Relaxed point defects in HgP2 (P63/mmc)

Each is one defect in a periodic cell, named by the atoms that it adds and removes. Nearby atoms may have rearranged, and its site needn't be the most stable one. Unless it was free, the lattice is the bulk crystal's, which may come from another functional.

One Hg vacancy (Hg17P36, charge +2), loosely relaxed in r2SCAN+rVV10:
53
Lattice="9.7908 0 0 4.8954 8.4791 0 0 0 14.6328" pbc="T T T"
P 6.526 7.456 0.37
P 3.26 1.755 0.497
P 6.516 1.772 0.488
P 9.796 1.755 0.513
P 8.127 4.626 0.536
P 9.793 7.439 0.476
P 13.047 7.428 0.488
P 4.888 4.622 0.555
P 11.415 4.615 0.573
Hg 6.602 8.414 3.007
Hg 6.472 0.048 3.156
Hg 9.538 5.196 3.431
Hg 4.753 3.031 3.641
Hg 7.809 2.831 3.654
Hg 1.752 2.981 3.755
Hg 13.956 8.215 4.261
Hg 8.941 7.856 4.369
P 9.71 1.734 6.738
P 3.21 1.742 6.76
P 6.447 1.735 6.774
P 4.814 4.607 6.764
P 8.085 4.603 6.764
P 11.347 4.595 6.755
P 6.476 7.375 6.815
P 12.998 7.396 6.868
P 9.717 7.414 6.951
P 9.724 3.627 7.945
P 1.56 0.823 7.955
P 8.088 0.837 8.008
P 3.189 3.646 7.963
P 6.453 3.643 7.958
P 4.846 6.454 8.045
P 4.819 0.867 8.055
P 8.078 6.442 8.078
P 11.372 6.431 8.064
Hg 3.297 5.611 10.95
Hg 9.826 5.616 10.941
Hg 4.951 8.456 10.937
Hg 1.65 2.807 10.964
Hg 4.919 2.806 10.976
Hg 8.183 2.806 10.98
Hg 6.549 5.616 10.982
Hg 11.475 8.449 10.981
Hg 8.212 8.455 10.953
P 4.896 0.841 13.895
P 8.16 0.842 13.92
P 1.629 0.885 13.85
P 6.505 3.677 13.949
P 4.878 6.468 13.901
P 8.183 6.464 13.891
P 11.428 6.46 13.931
P 3.259 3.681 13.979
P 9.783 3.677 13.993

One Hg vacancy (Hg17P36, charge -2), loosely relaxed in r2SCAN+rVV10:
53
Lattice="9.7908 0 0 4.8954 8.4791 0 0 0 14.6328" pbc="T T T"
P 8.184 4.764 0.479
P 11.409 4.771 0.463
P 9.815 7.534 0.468
P 3.256 1.881 0.552
P 6.536 1.922 0.571
P 9.781 1.914 0.595
P 4.894 4.715 0.566
P 6.485 7.527 0.592
P 13.171 7.606 0.754
Hg 8.52 2.504 3.634
Hg 2.144 2.753 3.638
Hg 9.17 5.684 3.647
Hg 12.419 5.664 3.639
Hg 11.168 8.334 3.639
Hg 5.357 2.636 3.659
Hg 5.824 5.567 3.659
Hg 6.192 8.462 3.653
P 3.247 1.837 6.723
P 6.522 1.865 6.745
P 9.771 1.857 6.729
P 4.873 4.685 6.749
P 6.494 7.491 6.739
P 13.079 7.534 6.696
P 8.146 4.698 6.789
P 11.392 4.697 6.791
P 9.775 7.506 6.776
P 1.613 0.91 7.936
P 8.161 0.916 7.941
P 4.885 0.932 7.963
P 3.242 3.728 7.956
P 6.505 3.749 7.97
P 9.783 3.754 8.012
P 4.864 6.57 7.957
P 8.154 6.582 8.013
P 11.4 6.576 8
Hg 3.391 0.108 10.945
Hg 0.132 0.11 10.981
Hg 6.688 0.13 10.97
Hg 1.802 2.936 10.963
Hg 5.071 2.927 10.957
Hg 8.347 2.947 10.966
Hg 3.42 5.764 10.964
Hg 6.665 5.752 10.962
Hg 9.954 5.792 10.963
P 11.343 6.574 13.832
P 9.823 3.795 13.915
P 8.197 6.648 13.897
P 1.613 0.933 14.023
P 4.91 0.978 13.969
P 3.267 3.774 13.97
P 6.539 3.8 13.973
P 8.189 0.913 14.089
P 4.858 6.629 14.064

One Hg vacancy (Hg17P36, charge +1, atomic moments summing to 0.6 μB), loosely relaxed in r2SCAN+rVV10:
53
Lattice="9.7908 0 0 4.8954 8.4791 0 0 0 14.6328" pbc="T T T"
P 6.468 1.777 0.532
P 9.724 1.769 0.501
P 4.839 4.609 0.539
P 11.366 4.618 0.543
P 6.459 7.422 0.544
P 12.994 7.435 0.503
P 3.2 1.763 0.592
P 8.087 4.602 0.553
P 9.737 7.415 0.553
Hg 0.868 1.066 3.523
Hg 7.988 2.482 3.64
Hg 9.491 5.135 3.639
Hg 11.218 8.207 3.624
Hg 5.2 3.355 3.67
Hg 2.352 3.729 3.658
Hg 4.262 6.895 3.688
Hg 8.022 7.699 3.789
P 3.21 1.737 6.71
P 6.472 1.744 6.746
P 9.727 1.725 6.739
P 9.743 7.372 6.747
P 4.85 4.572 6.803
P 8.1 4.574 6.773
P 11.384 4.561 6.752
P 6.487 7.352 6.783
P 13.02 7.38 6.786
P 1.587 0.8 7.938
P 4.834 0.8 7.939
P 8.099 0.809 7.972
P 3.212 3.6 7.968
P 6.484 3.61 7.995
P 9.751 3.611 7.951
P 8.127 6.449 8.005
P 11.377 6.446 7.976
P 4.848 6.455 8.029
Hg 6.684 0.019 10.948
Hg 0.177 0.027 10.954
Hg 3.444 0.043 10.951
Hg 8.328 2.842 10.962
Hg 1.802 2.853 10.97
Hg 5.073 2.858 10.968
Hg 3.44 5.679 10.962
Hg 6.709 5.687 10.999
Hg 9.961 5.669 10.971
P 8.089 0.842 13.919
P 4.842 6.486 13.931
P 11.362 6.488 13.939
P 1.594 0.83 13.964
P 4.823 0.83 13.985
P 3.213 3.637 13.99
P 6.464 3.662 13.952
P 9.731 3.682 13.966
P 8.104 6.481 13.967

One Hg vacancy (Hg17P36, charge -1, atomic moments summing to 0.3 μB), relaxed in r2SCAN+rVV10:
53
Lattice="9.7908 0 0 4.8954 8.4791 0 0 0 14.6328" pbc="T T T"
P 9.826 1.919 0.543
P 4.908 4.745 0.537
P 8.174 4.734 0.547
P 3.279 1.897 0.589
P 6.555 1.914 0.553
P 11.441 4.744 0.556
P 6.588 7.569 0.571
P 9.788 7.556 0.597
P 13.09 7.578 0.564
Hg 8.581 2.567 3.648
Hg 5.546 8.44 3.643
Hg 5.454 2.601 3.657
Hg 2.04 2.652 3.652
Hg 5.881 5.523 3.655
Hg 9.266 5.595 3.666
Hg 12.52 5.622 3.652
Hg 11.039 8.249 3.655
P 3.276 1.871 6.72
P 6.577 7.533 6.715
P 9.776 7.52 6.715
P 13.073 7.541 6.746
P 6.542 1.873 6.752
P 9.817 1.883 6.755
P 4.899 4.713 6.773
P 8.172 4.695 6.751
P 11.437 4.714 6.763
P 1.666 0.929 7.938
P 4.907 0.928 7.938
P 8.172 6.593 7.946
P 8.181 0.949 7.973
P 3.284 3.77 7.98
P 6.529 3.761 7.971
P 9.809 3.772 7.968
P 4.888 6.598 7.977
P 11.46 6.61 7.965
Hg 0.078 0.093 10.968
Hg 3.341 0.098 10.964
Hg 6.597 0.093 10.968
Hg 1.789 2.928 10.969
Hg 5.04 2.918 10.974
Hg 8.311 2.917 10.962
Hg 6.615 5.746 10.96
Hg 9.875 5.748 10.967
Hg 3.353 5.754 10.967
P 1.677 0.964 13.987
P 4.92 0.959 14.006
P 8.19 0.976 13.963
P 3.285 3.797 13.97
P 6.541 3.792 13.957
P 9.819 3.805 13.966
P 4.905 6.624 13.958
P 8.193 6.622 13.976
P 11.469 6.641 13.986

One P vacancy (Hg18P35, charge +1), loosely relaxed in r2SCAN+rVV10:
53
Lattice="9.7908 0 0 4.8954 8.4791 0 0 0 14.6328" pbc="T T T"
P 8.295 4.634 0.516
P 6.51 7.735 0.51
P 6.755 1.95 0.559
P 3.183 1.955 0.552
P 11.434 4.655 0.554
P 4.973 4.781 0.587
P 13.205 7.745 0.558
P 9.847 7.589 0.933
Hg 4.675 2.732 3.62
Hg 9.661 5.543 3.618
Hg 12.919 5.548 3.587
Hg 6.408 5.567 3.569
Hg 11.188 2.724 3.697
Hg 7.945 2.752 3.669
Hg 8.03 8.384 3.661
Hg 11.366 8.413 3.699
Hg 14.579 8.379 3.661
P 3.261 1.851 6.625
P 9.766 1.859 6.638
P 4.879 4.683 6.604
P 8.135 4.697 6.631
P 11.408 4.703 6.632
P 6.515 7.497 6.625
P 6.502 1.846 6.652
P 9.775 7.505 6.652
P 13.028 7.502 6.655
P 1.624 0.913 7.832
P 3.255 3.749 7.828
P 6.502 3.756 7.842
P 9.774 3.761 7.839
P 4.887 6.558 7.847
P 4.874 0.911 7.875
P 8.139 0.915 7.866
P 8.142 6.576 7.872
P 11.401 6.572 7.886
Hg 0.118 0.016 10.814
Hg 1.739 2.886 10.822
Hg 8.253 2.895 10.822
Hg 4.958 2.731 10.94
Hg 13 5.766 11
Hg 6.522 5.615 11.088
Hg 6.509 0.041 11.624
Hg 8.278 8.423 11.613
Hg 9.825 5.837 11.651
P 1.848 0.919 13.726
P 9.865 4.008 13.746
P 8.146 0.958 13.766
P 3.351 3.838 13.99
P 6.581 3.818 13.969
P 4.948 6.648 13.969
P 4.966 0.951 14.282
P 8.244 6.667 14.283
P 11.46 6.688 14.286

One P vacancy (Hg18P35, charge -1, atomic moments summing to 1 μB), relaxed in r2SCAN+rVV10:
53
Lattice="9.7908 0 0 4.8954 8.4791 0 0 0 14.6328" pbc="T T T"
P 8.21 4.656 0.544
P 6.508 7.612 0.53
P 13.087 7.64 0.55
P 3.169 1.868 0.617
P 6.639 1.863 0.553
P 11.37 4.644 0.624
P 4.909 4.716 0.62
P 9.779 7.526 0.657
Hg 6.397 5.571 3.635
Hg 14.551 8.404 3.649
Hg 4.774 2.739 3.688
Hg 8.032 2.747 3.669
Hg 11.304 2.749 3.713
Hg 9.645 5.564 3.668
Hg 12.92 5.579 3.656
Hg 8.014 8.383 3.664
Hg 11.287 8.393 3.663
P 3.276 1.881 6.701
P 6.525 1.879 6.719
P 9.792 1.885 6.685
P 4.899 4.707 6.704
P 8.16 4.714 6.701
P 11.431 4.718 6.703
P 6.534 7.528 6.694
P 9.799 7.538 6.722
P 13.053 7.532 6.71
P 1.636 0.945 7.905
P 4.897 0.945 7.949
P 8.167 0.946 7.926
P 3.267 3.771 7.924
P 6.531 3.776 7.929
P 9.797 3.771 7.912
P 4.902 6.598 7.924
P 8.163 6.599 7.933
P 11.428 6.594 7.944
Hg 0.118 0.097 10.926
Hg 1.778 2.928 10.939
Hg 8.307 2.921 10.928
Hg 6.606 0.092 11.027
Hg 5.034 2.922 10.967
Hg 3.38 5.756 10.97
Hg 6.663 5.75 10.971
Hg 3.376 0.095 11.081
Hg 9.916 5.763 11.054
P 8.072 0.886 13.82
P 1.696 0.925 13.912
P 9.811 3.82 13.945
P 6.531 3.765 14.017
P 4.894 6.59 14.018
P 4.878 0.96 14.122
P 3.26 3.764 14.077
P 8.158 6.587 14.065
P 11.432 6.565 14.116

One P vacancy (Hg18P35, charge -3), loosely relaxed in r2SCAN+rVV10:
53
Lattice="9.7908 0 0 4.8954 8.4791 0 0 0 14.6328" pbc="T T T"
P 6.629 1.797 0.335
P 12.947 7.572 0.367
P 8.095 4.792 0.515
P 9.713 7.536 0.484
P 4.824 4.642 0.641
P 6.463 7.528 0.569
P 3.181 1.77 0.66
P 11.275 4.596 0.791
Hg 8.209 2.782 3.365
Hg 1.655 2.782 3.591
Hg 9.596 5.635 3.641
Hg 11.337 8.443 3.587
Hg 14.579 8.426 3.574
Hg 4.924 2.777 3.674
Hg 6.377 5.621 3.677
Hg 12.88 5.623 3.658
Hg 8.067 8.436 3.684
P 3.287 1.896 6.681
P 6.561 1.873 6.743
P 9.817 1.897 6.686
P 4.906 4.729 6.71
P 8.173 4.714 6.669
P 11.434 4.733 6.684
P 6.544 7.559 6.714
P 9.829 7.562 6.752
P 13.068 7.573 6.779
P 1.66 0.98 7.921
P 3.267 3.783 7.912
P 6.548 3.788 7.917
P 9.809 3.786 7.899
P 8.178 6.594 7.914
P 4.906 0.975 7.977
P 8.188 0.98 8.011
P 4.926 6.61 7.956
P 11.446 6.594 7.977
Hg 3.439 0.075 10.91
Hg 6.721 0.15 10.86
Hg 6.649 5.718 10.853
Hg 5.133 2.894 10.997
Hg 3.416 5.813 10.955
Hg 9.961 5.828 10.953
Hg 0.308 0.191 11.094
Hg 1.912 2.98 11.151
Hg 8.535 3.034 11.281
P 7.932 0.715 13.527
P 8.066 6.653 13.919
P 4.809 0.976 13.974
P 6.472 3.816 13.991
P 11.316 6.37 14.045
P 4.856 6.502 14.031
P 3.118 3.706 14.182
P 1.357 1.041 14.304
P 9.679 3.322 14.598

One P vacancy (Hg18P35, charge -2, atomic moments summing to 0.5 μB), loosely relaxed in r2SCAN+rVV10:
53
Lattice="9.7908 0 0 4.8954 8.4791 0 0 0 14.6328" pbc="T T T"
P 6.572 1.785 0.376
P 12.997 7.606 0.388
P 9.749 7.501 0.54
P 4.85 4.672 0.632
P 8.134 4.678 0.576
P 6.493 7.515 0.57
P 3.143 1.816 0.716
P 11.315 4.64 0.706
Hg 8.108 2.776 3.55
Hg 11.306 8.423 3.619
Hg 14.567 8.425 3.602
Hg 4.861 2.781 3.682
Hg 11.372 2.783 3.65
Hg 6.392 5.612 3.667
Hg 9.634 5.611 3.664
Hg 12.917 5.615 3.655
Hg 8.044 8.424 3.676
P 3.291 1.905 6.675
P 6.556 1.899 6.71
P 9.814 1.906 6.686
P 4.922 4.73 6.705
P 8.188 4.727 6.7
P 11.449 4.73 6.685
P 6.555 7.556 6.692
P 9.828 7.56 6.714
P 13.078 7.564 6.715
P 1.663 0.973 7.904
P 4.917 0.978 7.933
P 8.186 0.972 7.948
P 3.285 3.787 7.916
P 6.556 3.79 7.928
P 9.825 3.789 7.917
P 4.925 6.623 7.927
P 8.188 6.62 7.922
P 11.454 6.608 7.938
Hg 6.634 0.088 10.929
Hg 6.675 5.751 10.877
Hg 3.431 0.105 11.002
Hg 0.238 0.161 11.028
Hg 5.138 2.929 10.976
Hg 3.434 5.789 10.952
Hg 9.954 5.787 10.972
Hg 1.877 2.952 11.107
Hg 8.473 2.987 11.102
P 7.907 0.77 13.574
P 4.739 0.944 14.024
P 6.48 3.782 14.002
P 4.885 6.526 14.007
P 11.364 6.455 14.013
P 8.123 6.559 13.998
P 3.173 3.705 14.159
P 1.334 1.077 14.35
P 9.77 3.416 14.382

One interstitial Hg atom (Hg19P36, charge +2), loosely relaxed in r2SCAN+rVV10:
55
Lattice="9.7908 0 0 4.8954 8.4791 0 0 0 14.6328" pbc="T T T"
P 3.288 1.908 0.334
P 6.567 1.888 0.427
P 9.81 1.885 0.442
P 4.915 4.693 0.496
P 8.179 4.708 0.501
P 11.443 4.689 0.493
P 6.545 7.545 0.527
P 9.794 7.55 0.523
P 13.066 7.547 0.535
Hg 8.205 2.387 2.943
Hg 3.192 2.439 2.966
Hg 9.686 5.454 3.477
Hg 3.143 5.445 3.604
Hg 6.419 5.444 3.636
Hg 11.08 8.153 3.643
Hg 7.776 8.098 3.712
Hg 14.328 8.162 3.768
Hg 5.663 2.614 4.239
Hg 10.673 2.724 4.386
P 3.278 1.918 6.798
P 4.897 4.748 6.787
P 8.166 4.734 6.808
P 11.421 4.751 6.808
P 6.526 7.58 6.784
P 9.798 7.575 6.777
P 13.055 7.578 6.785
P 6.528 1.937 6.865
P 9.813 1.945 6.918
P 1.668 0.965 8.04
P 4.898 0.971 8.024
P 8.157 0.962 8.046
P 3.271 3.811 8.004
P 6.522 3.84 8.039
P 4.896 6.64 8.001
P 8.163 6.642 7.995
P 11.424 6.649 8.01
P 9.798 3.855 8.076
Hg 0.096 0.097 10.923
Hg 6.627 0.124 10.931
Hg 3.357 0.116 10.964
Hg 1.745 2.949 10.95
Hg 5.008 2.951 10.966
Hg 8.272 2.954 10.988
Hg 3.375 5.78 10.958
Hg 6.647 5.777 10.965
Hg 9.906 5.8 10.988
P 3.286 3.825 13.841
P 1.647 0.908 13.868
P 4.942 0.905 13.865
P 8.197 0.908 13.878
P 6.555 3.791 13.889
P 9.805 3.784 13.894
P 8.173 6.6 13.934
P 4.912 6.601 13.952
P 11.438 6.6 13.953

One interstitial Hg atom (Hg19P36, charge +4), loosely relaxed in r2SCAN+rVV10:
55
Lattice="9.7908 0 0 4.8954 8.4791 0 0 0 14.6328" pbc="T T T"
P 9.94 1.987 0.277
P 9.954 7.678 0.324
P 13.243 7.693 0.34
P 3.438 2.006 0.361
P 6.688 2.008 0.353
P 5.027 4.847 0.39
P 8.293 4.845 0.423
P 11.573 4.837 0.402
P 6.672 7.669 0.363
Hg 9.802 0.716 2.757
Hg 4.881 2.341 3.107
Hg 9.578 7.436 3.093
Hg 12.25 4.998 3.283
Hg 8.738 4.672 3.645
Hg 5.674 5.266 3.686
Hg 7.611 2.059 4.042
Hg 2.125 2.382 4.226
Hg 12.314 7.618 4.223
Hg 7.045 7.873 4.152
P 5.062 4.774 6.832
P 3.406 1.951 6.905
P 6.702 1.978 6.863
P 9.982 1.978 6.874
P 8.33 4.803 6.868
P 11.582 4.795 6.869
P 6.712 7.613 6.93
P 9.98 7.612 6.858
P 13.221 7.615 6.897
P 1.789 1.026 8.121
P 5.078 1.024 8.061
P 8.331 1.043 8.056
P 3.432 3.856 8.064
P 6.698 3.862 8.067
P 9.959 3.864 8.087
P 5.067 6.65 8.071
P 8.358 6.677 8.095
P 11.6 6.68 8.095
Hg 3.519 0.176 10.918
Hg 6.778 0.189 10.899
Hg 1.867 3.027 10.933
Hg 8.401 3.027 10.937
Hg 3.513 5.848 10.939
Hg 6.765 5.814 10.916
Hg 0.242 0.19 10.966
Hg 5.122 3.01 10.96
Hg 10.038 5.852 10.952
P 8.304 1.073 13.726
P 1.815 1.057 13.769
P 5.065 1.085 13.761
P 3.404 3.903 13.811
P 6.671 3.918 13.82
P 9.927 3.936 13.821
P 5.065 6.711 13.778
P 8.317 6.71 13.808
P 11.603 6.704 13.816

One interstitial Hg atom (Hg19P36, charge -2), relaxed in r2SCAN+rVV10:
55
Lattice="9.7908 0 0 4.8954 8.4791 0 0 0 14.6328" pbc="T T T"
P 9.764 1.932 0.354
P 8.237 4.767 0.353
P 11.422 4.78 0.357
P 6.537 7.483 0.381
P 9.838 7.529 0.392
P 3.236 1.882 0.484
P 6.558 1.908 0.497
P 4.925 4.722 0.487
P 13.104 7.54 0.457
Hg 9.76 0.019 2.326
Hg 4.724 2.774 3.625
Hg 8.001 2.783 3.621
Hg 11.249 2.833 3.637
Hg 6.301 5.576 3.627
Hg 9.57 5.606 3.626
Hg 8.098 8.397 3.569
Hg 11.305 8.407 3.563
Hg 12.797 5.612 3.677
Hg 4.969 8.45 4.909
P 6.578 1.908 6.74
P 4.945 4.717 6.747
P 3.253 1.88 6.765
P 9.842 7.533 6.831
P 13.124 7.55 6.768
P 9.79 1.925 6.881
P 8.256 4.764 6.888
P 11.433 4.768 6.877
P 6.564 7.489 6.888
P 4.927 0.987 7.948
P 1.653 0.942 8.025
P 8.162 0.922 7.975
P 3.313 3.775 7.97
P 6.582 3.796 7.977
P 4.892 6.585 7.982
P 9.874 3.822 8.123
P 8.322 6.629 8.135
P 11.248 6.533 8.195
Hg 0.085 0.005 10.938
Hg 3.416 0.07 10.93
Hg 8.297 2.737 10.918
Hg 1.783 2.847 10.943
Hg 5.058 2.883 10.931
Hg 9.621 5.54 10.938
Hg 6.497 5.747 10.948
Hg 13.032 5.658 10.935
Hg 11.492 8.465 10.933
P 11.219 6.522 13.642
P 9.863 3.83 13.748
P 8.288 6.639 13.753
P 1.639 0.928 13.87
P 8.142 0.919 13.893
P 4.907 0.989 13.922
P 3.298 3.768 13.903
P 6.568 3.79 13.897
P 4.883 6.584 13.887

One interstitial Hg atom (Hg19P36, charge +3, atomic moments summing to 0.6 μB), loosely relaxed in r2SCAN+rVV10:
55
Lattice="9.7908 0 0 4.8954 8.4791 0 0 0 14.6328" pbc="T T T"
P 6.609 1.912 0.329
P 9.811 1.924 0.305
P 3.315 1.925 0.369
P 8.193 4.725 0.424
P 13.081 7.596 0.43
P 4.938 4.723 0.455
P 11.454 4.729 0.464
P 6.541 7.566 0.486
P 9.814 7.58 0.489
Hg 8.353 2.392 2.702
Hg 3.267 2.383 3.124
Hg 3.505 5.278 3.572
Hg 10.059 5.326 3.604
Hg 10.594 8.138 3.64
Hg 6.749 5.277 3.676
Hg 7.314 8.083 3.691
Hg 13.841 8.104 3.701
Hg 5.919 2.503 4.188
Hg 10.559 2.545 4.484
P 4.89 4.765 6.819
P 8.166 4.761 6.85
P 6.517 7.615 6.843
P 9.787 7.6 6.836
P 13.048 7.599 6.826
P 3.263 1.932 6.881
P 6.524 1.96 6.915
P 11.416 4.758 6.869
P 9.82 1.96 7.007
P 4.889 6.655 8.033
P 8.153 6.664 8.043
P 11.422 6.665 8.047
P 1.665 0.976 8.132
P 4.9 0.992 8.084
P 8.152 0.978 8.089
P 3.275 3.836 8.062
P 6.52 3.866 8.07
P 9.786 3.882 8.132
Hg 6.615 0.105 10.926
Hg 0.101 0.076 10.95
Hg 3.362 0.128 10.987
Hg 8.2 2.947 10.982
Hg 11.481 2.949 10.953
Hg 4.946 2.963 10.966
Hg 3.366 5.771 10.969
Hg 6.651 5.795 10.961
Hg 9.893 5.798 10.964
P 8.213 0.939 13.74
P 1.696 0.932 13.845
P 4.943 0.938 13.839
P 3.301 3.829 13.848
P 6.564 3.828 13.816
P 9.836 3.845 13.815
P 4.929 6.616 13.886
P 8.185 6.645 13.905
P 11.44 6.625 13.9

One interstitial Hg atom (Hg19P36, charge +1, atomic moments summing to 0.5 μB), loosely relaxed in r2SCAN+rVV10:
55
Lattice="9.7908 0 0 4.8954 8.4791 0 0 0 14.6328" pbc="T T T"
P 3.271 1.886 0.372
P 9.813 1.854 0.4
P 6.55 1.855 0.467
P 4.899 4.693 0.528
P 8.149 4.707 0.514
P 11.423 4.678 0.513
P 9.782 7.542 0.516
P 13.066 7.535 0.533
P 6.55 7.565 0.477
Hg 8.342 2.525 2.711
Hg 3.321 2.543 3.203
Hg 9.496 5.55 3.529
Hg 12.768 5.525 3.626
Hg 7.889 8.18 3.616
Hg 11.244 8.207 3.644
Hg 6.251 5.546 3.681
Hg 14.462 8.265 3.726
Hg 5.941 2.625 4.222
Hg 10.625 2.836 4.376
P 3.272 1.89 6.778
P 4.891 4.713 6.775
P 8.16 4.7 6.811
P 11.409 4.723 6.804
P 6.518 7.552 6.761
P 9.795 7.551 6.767
P 13.048 7.572 6.79
P 6.547 1.9 6.9
P 9.788 1.911 6.926
P 1.67 0.935 8.023
P 4.882 0.945 8.021
P 3.259 3.78 7.99
P 6.513 3.819 8.046
P 4.894 6.609 7.981
P 8.154 6.618 7.977
P 11.421 6.628 8.003
P 8.158 0.92 8.108
P 9.793 3.826 8.081
Hg 0.104 0.089 10.946
Hg 6.621 0.095 10.938
Hg 1.742 2.938 10.939
Hg 3.372 0.082 10.957
Hg 4.991 2.921 10.97
Hg 8.258 2.942 10.987
Hg 3.366 5.767 10.954
Hg 6.628 5.757 10.968
Hg 9.893 5.775 10.961
P 1.671 0.915 13.801
P 4.896 0.892 13.859
P 8.168 0.903 13.889
P 3.272 3.808 13.879
P 6.533 3.761 13.939
P 9.78 3.783 13.913
P 8.182 6.598 13.907
P 4.909 6.583 13.951
P 11.432 6.584 13.966

One interstitial Hg atom (Hg19P36, charge -1, atomic moments summing to 0.4 μB), loosely relaxed in r2SCAN+rVV10:
55
Lattice="9.7908 0 0 4.8954 8.4791 0 0 0 14.6328" pbc="T T T"
P 9.721 2.042 0.303
P 8.195 4.813 0.365
P 11.374 4.826 0.385
P 9.778 7.606 0.448
P 3.203 1.977 0.508
P 6.512 1.99 0.492
P 4.876 4.801 0.526
P 6.489 7.602 0.505
P 13.016 7.665 0.481
Hg 9.569 0.536 2.448
Hg 6.258 5.455 3.489
Hg 8.075 8.361 3.492
Hg 4.683 2.706 3.648
Hg 9.507 5.567 3.618
Hg 12.76 5.609 3.585
Hg 11.28 8.361 3.622
Hg 11.27 2.835 3.723
Hg 7.947 2.805 3.756
Hg 5.192 7.993 4.795
P 3.318 1.786 6.741
P 6.609 1.815 6.704
P 9.852 1.824 6.742
P 4.985 4.631 6.75
P 11.473 4.667 6.803
P 9.856 7.45 6.832
P 13.16 7.399 6.76
P 8.27 4.704 6.877
P 6.628 7.384 6.913
P 8.232 0.84 7.891
P 3.34 3.689 7.943
P 1.682 0.872 7.971
P 4.977 0.903 7.95
P 6.618 3.69 7.965
P 9.897 3.676 8.019
P 4.954 6.484 8.021
P 11.396 6.489 8.085
P 8.411 6.506 8.216
Hg 0.115 0.04 10.935
Hg 6.605 0.006 10.892
Hg 3.404 0.081 10.923
Hg 8.275 2.793 10.9
Hg 1.776 2.864 10.941
Hg 5.039 2.895 10.936
Hg 9.719 5.607 10.95
Hg 6.539 5.734 10.972
Hg 13.054 5.686 10.968
P 9.818 3.997 13.665
P 11.305 6.666 13.784
P 1.609 1.001 13.903
P 8.095 1.026 13.852
P 4.858 1.053 13.941
P 3.259 3.854 13.917
P 6.503 3.877 13.906
P 8.154 6.738 13.856
P 4.852 6.691 13.97

One interstitial P atom (Hg18P37, charge +1), loosely relaxed in r2SCAN+rVV10:
55
Lattice="9.7908 0 0 4.8954 8.4791 0 0 0 14.6328" pbc="T T T"
P 3.046 1.875 0.476
P 6.343 1.914 0.489
P 9.61 1.906 0.46
P 11.235 4.783 0.525
P 9.638 7.574 0.5
P 12.866 7.577 0.462
P 7.977 4.726 0.566
P 4.708 4.759 0.568
P 6.335 7.589 0.552
P 2.704 0.706 2.427
Hg 9.736 8.166 3.519
Hg 5.989 2.474 3.691
Hg 9.314 2.506 3.682
Hg 3.031 2.893 3.705
Hg 6.241 5.318 3.682
Hg 9.494 5.339 3.677
Hg 5.528 8.043 3.708
Hg 12.558 8.437 3.719
Hg 12.703 5.61 3.764
P 3.097 1.923 6.74
P 6.393 1.917 6.821
P 9.636 1.932 6.833
P 4.737 4.743 6.767
P 8.007 4.733 6.776
P 11.252 4.762 6.816
P 6.366 7.575 6.755
P 9.646 7.574 6.779
P 12.894 7.585 6.846
P 1.496 0.971 7.987
P 4.725 0.995 7.976
P 3.109 3.787 7.978
P 6.368 3.823 8.001
P 9.63 3.826 8.035
P 4.758 6.622 8.002
P 8.003 6.637 7.966
P 11.259 6.641 8.046
P 8.016 0.991 8.064
Hg 6.388 0.1 10.933
Hg 9.655 0.082 10.929
Hg 12.902 5.732 10.853
Hg 9.642 5.76 10.939
Hg 3.144 0.106 10.953
Hg 4.833 2.949 10.973
Hg 8.082 2.934 10.977
Hg 11.352 2.915 10.955
Hg 6.398 5.773 10.955
P 1.441 0.935 13.887
P 4.714 0.971 13.924
P 7.966 0.981 13.88
P 9.613 3.83 13.944
P 4.685 6.572 13.909
P 11.26 6.629 13.887
P 6.337 3.831 13.966
P 3.097 3.894 13.951
P 7.971 6.624 14.008

One interstitial P atom (Hg18P37, charge +3), loosely relaxed in r2SCAN+rVV10:
55
Lattice="9.7908 0 0 4.8954 8.4791 0 0 0 14.6328" pbc="T T T"
P 11.424 4.8 0.418
P 6.557 1.946 0.483
P 3.274 1.969 0.48
P 4.934 4.773 0.475
P 8.172 4.756 0.47
P 6.569 7.54 0.539
P 9.802 7.536 0.49
P 13.071 7.587 0.52
P 9.788 1.97 0.574
P 3.306 2.007 2.719
Hg 5.535 3.205 2.984
Hg 11.463 3.849 3.342
Hg 7.913 7.91 3.434
Hg 9.22 5.39 3.578
Hg 13.431 6.349 3.574
Hg 11.013 8.052 3.715
Hg 0.38 0.489 3.803
Hg 8.005 2.267 3.849
Hg 6.302 5.421 4.408
P 3.215 1.79 6.779
P 6.472 1.802 6.823
P 9.736 1.792 6.814
P 11.393 4.597 6.781
P 6.454 7.403 6.848
P 9.728 7.443 6.789
P 13.014 7.433 6.814
P 4.854 4.606 6.926
P 8.097 4.612 6.865
P 4.835 0.845 8.006
P 8.109 0.848 8.023
P 1.593 0.854 7.999
P 3.187 3.649 8.048
P 9.773 3.678 8.017
P 8.112 6.513 8.037
P 11.365 6.493 7.983
P 6.497 3.652 8.099
P 4.825 6.516 8.092
Hg 3.328 0.035 10.986
Hg 0.096 0.066 11.003
Hg 4.976 2.841 10.983
Hg 8.235 2.795 10.996
Hg 1.736 2.873 10.971
Hg 9.831 5.627 11.006
Hg 6.592 5.686 10.98
Hg 11.456 8.466 10.988
Hg 3.34 5.719 11.071
P 8.209 0.996 13.944
P 3.295 3.843 13.91
P 6.55 3.814 13.874
P 9.804 3.797 13.887
P 8.172 6.636 13.878
P 4.921 6.672 13.922
P 11.461 6.692 13.861
P 1.62 0.978 14.024
P 4.912 0.978 13.976
